Computed properties of RbPbIrH6 (F-43m)

RbPbIrH6 was derived from NaPbIrH6 (F-43m; itself a constructed crystal) by replacing Na by Rb.

How was it computed?
We optimised the atoms and lattice with plane-wave HSE06 in our DFT code, keeping the symmetry. For comparison we relaxed it with r2SCAN (our DFT code) and the machine-learned potential SevenNet-0.

Computing times, on virtual CPUs of a shared Intel Xeon server
Method | k-points | One run
HSE06 (our DFT code) | 6×6×6 | 74 s on 2 CPUs
HSE06 (VASP) | 3×3×3 | not given
r2SCAN (our DFT code) | 6×6×6 | 38 s on 1 CPU
r2SCAN+rVV10 (our DFT code) | 6×6×6 | 19 s on 1 CPU
TASK (VASP) | 6×6×6 | not given
LC-ωPBE (our DFT code) | 3×3×3 | 33 s on 1 CPU
SevenNet-0 | n/a | under 1 s on 1 CPU
One run is the wall time to compute the 9-atom cell from scratch, at fixed geometry with those k-points, plus any analysis of its bands, orbitals and charges, which differs between methods. Semilocal runs correct the energies, forces and stresses of HSE06 (VASP) and LC-ωPBE (our DFT code) for a coarse k-mesh, and a single run's time leaves them out.

A machine-learned potential finds that this structure, once disturbed, distorts and gains at least 44 meV per atom. Spin-orbit coupling is left out of the properties listed below, though the crystal holds Ir and Pb.

What does the calculation predict?
Band gap (eV): HSE06 gives 3.14, r2SCAN gives 2.55
Formation energy (eV/atom): HSE06 gives −0.163, r2SCAN gives −0.172, SevenNet-0 gives −0.202
Volume per atom (Å³): HSE06 gives 13.61, r2SCAN gives 13.57, SevenNet-0 gives 13.28
Harmonic-mean electron mass (m_e): r2SCAN gives 0.592

In HSE06 the gap is indirect. LC-ωPBE typically makes a semiconductor's gap 4.5 eV too wide. The hybrid LC-ωPBE in our DFT code disagrees on the band gap, giving 7.86 eV.

What is known of its stability?
At 0 K, HSE06 finds no imaginary vibration at the zone centre, though PBEsol in our DFT code finds it unstable against strain.

Where are the atoms?
The crystal is cubic (F-43m). Its primitive cell in extended XYZ format, in Å:
9
Lattice="0 3.9418 3.9418 3.9418 0 3.9418 3.9418 3.9418 0" pbc="T T T"
H 4.238 5.913 5.913
H 5.913 5.913 7.587
H 7.587 5.913 5.913
H 5.913 5.913 4.238
H 5.913 4.238 5.913
H 5.913 7.587 5.913
Rb 0 0 0
Ir 5.913 5.913 5.913
Pb 3.942 3.942 3.942